Relaxed surfaces of V17S32 (C2/m)

Miller indices refer to the conventional cell with roughly a = 22.7 Å, b = 13.1 Å, c = 8.2 Å, beta = 134.0°. A slab's termination, or an adsorbate's site, needn't be the most stable one. Unless it was free, the lattice is the bulk crystal's, which may come from another functional.

A (11-2) slab (128 S and 68 V atoms, net moment 84 μB), relaxed in r2SCAN with the first 99 atoms held:
196
Lattice="13.2541 0 0 5.2327 21.0588 0 0 0 29.8993" pbc="T T F"
V 11.703 9.936 11.774
S 10.018 2.952 12.027
S 3.321 2.987 12.052
S 5.114 14.038 12.065
S 11.752 14.06 12.068
S 15.084 14.083 12.086
V 10.103 19.078 12.065
V 6.928 19.211 12.132
V 13.438 19.245 12.051
S 6.674 3.087 12.234
S 13.361 3.079 12.188
S 8.44 14.015 12.163
V 16.582 18.914 12.215
S 6.78 11.293 12.94
S 13.345 11.301 12.95
V 11.588 16.211 12.917
S 4.982 0.243 12.976
S 11.582 0.163 13.021
S 10.082 11.275 13.003
V 8.416 16.046 13.037
V 5.095 16.205 12.99
V 15.21 16.224 12.978
S 1.656 0.273 13.093
S 8.286 0.289 13.056
S 3.427 11.302 13.09
S 14.967 8.475 13.631
S 5.175 18.505 13.634
S 8.337 8.46 13.667
S 11.641 8.506 13.748
S 5.04 8.586 13.703
V 3.507 13.602 13.733
V 6.645 13.584 13.746
V 13.439 13.762 13.687
S 11.774 18.532 13.721
V 10.268 13.596 13.807
S 8.51 18.506 13.774
S 15.075 18.514 13.783
S 3.262 5.67 14.535
S 9.948 5.661 14.49
V 5.274 10.893 14.508
V 14.928 10.596 14.592
S 6.771 15.725 14.638
S 13.415 15.792 14.56
S 6.604 5.797 14.697
S 13.302 5.762 14.671
V 8.418 10.563 14.673
V 11.752 10.729 14.658
S 10.103 15.748 14.655
S 16.742 15.77 14.659
V 10.152 19.872 14.95
S 4.969 2.937 15.244
S 11.584 2.915 15.24
V 3.32 7.955 15.241
V 6.654 8.122 15.226
S 8.468 12.888 15.203
S 15.024 12.923 15.228
S 1.657 2.892 15.339
S 8.301 2.96 15.261
V 13.398 8.088 15.308
V 9.798 7.791 15.391
S 5.123 13.023 15.41
S 11.81 13.015 15.364
S 6.562 0.178 16.125
S 13.251 0.17 16.116
V 4.804 5.088 16.092
S 3.298 0.152 16.178
V 1.632 4.923 16.213
V 8.426 5.101 16.153
V 11.565 5.082 16.166
S 10.032 10.098 16.197
S 3.431 10.178 16.151
S 6.735 10.225 16.232
S 9.897 0.179 16.265
S 13.359 10.209 16.268
S 11.645 7.382 16.81
S 6.786 18.395 16.843
S 13.416 18.411 16.807
V 9.977 2.479 16.909
V 13.116 2.461 16.922
V 6.656 2.639 16.862
S 4.99 7.409 16.896
S 14.98 7.383 16.949
S 10.09 18.442 16.923
S 16.743 18.522 16.878
V 3.484 2.473 16.983
S 8.292 7.391 16.959
S 6.632 4.669 17.736
S 8.397 15.597 17.665
S 14.965 15.605 17.711
V 16.977 20.829 17.684
S 3.319 4.625 17.831
S 9.958 4.647 17.834
S 13.242 4.602 17.814
S 11.751 15.697 17.847
V 6.867 20.499 17.849
V 13.377 20.532 17.767
V 10.201 20.665 17.834
S 5.053 15.732 17.872
V 3.369 8.749 18.125
S 3.416 9.991 7.666
S 6.681 9.988 7.69
S 9.954 10.013 7.747
S 13.37 10.035 7.792
S 11.646 6.86 8.015
S 5.044 6.804 8.071
S 8.34 6.844 8.139
S 1.745 6.874 8.122
V 11.647 8.977 8.698
V 15.148 8.923 8.842
V 0.039 0.121 8.92
S 6.686 4.111 8.908
S 13.315 4.17 8.912
V 5.043 8.865 8.871
V 8.209 8.905 8.857
S 3.354 4.124 8.98
S 10.024 4.125 8.979
V 13.211 6.358 9.746
S 1.68 1.4 9.771
S 8.367 1.39 9.752
S 11.639 1.369 9.794
V 10.084 6.236 9.782
V 3.491 6.262 9.814
V 6.611 6.271 9.815
S 5.026 1.392 9.921
S 8.51 19.606 10.439
S 3.415 8.638 10.54
S 6.671 8.621 10.55
S 10.043 8.718 10.497
S 13.306 8.72 10.488
S 5.176 19.604 10.547
S 15.124 19.579 10.477
S 11.831 19.694 10.501
V 5.099 3.712 10.582
V 8.222 3.734 10.639
V 11.752 3.816 10.614
V 1.632 3.888 10.623
V 6.867 0.87 11.299
S 16.736 16.789 11.3
V 3.287 0.671 11.421
S 8.364 5.889 11.39
S 1.698 5.965 11.395
S 10.048 16.791 11.356
V 9.902 0.615 11.487
S 5.038 5.865 11.495
S 11.669 5.919 11.474
S 6.837 16.884 11.493
S 13.387 16.915 11.516
V 13.326 0.786 11.575
S 1.683 1.769 18.381
S 8.233 1.804 18.407
S 10.053 12.899 18.441
V 5.058 18.045 18.419
S 5.027 1.889 18.546
S 3.424 12.872 18.529
S 6.717 12.861 18.527
V 11.975 17.93 18.542
V 15.12 17.97 18.508
S 11.592 1.897 18.594
S 13.358 12.875 18.552
V 8.211 17.759 18.561
S 8.421 10.141 19.338
S 11.67 10.147 19.347
V 6.859 15.029 19.308
V 16.488 15.099 19.26
S 15.13 20.152 19.283
S 5.016 10.016 19.418
S 15.043 10.059 19.421
V 13.36 15.035 19.397
V 9.981 15.06 19.361
S 8.469 20.04 19.389
S 11.818 20.125 19.438
S 5.167 20.163 19.415
S 10.089 17.349 19.958
V 8.471 12.481 20.099
V 11.61 12.51 20.112
S 6.728 17.329 20.149
S 13.444 17.373 20.149
S 16.706 17.355 20.091
V 15.027 12.501 20.15
V 5.062 12.577 20.163
V 6.882 9.845 21.023
V 10.051 9.873 21.021
V 13.186 9.862 21.037
S 5.079 14.632 20.963
S 8.397 14.634 21.027
S 11.672 14.634 21.013
S 15.017 14.637 21.043
V 3.434 9.817 21.23
S 6.768 11.881 21.788
S 10.037 11.919 21.841
S 13.319 11.886 21.814
S 3.423 11.904 21.886
S 14.982 8.778 22.132
S 8.401 8.723 22.164
S 11.682 8.745 22.203
S 5.11 8.796 22.187
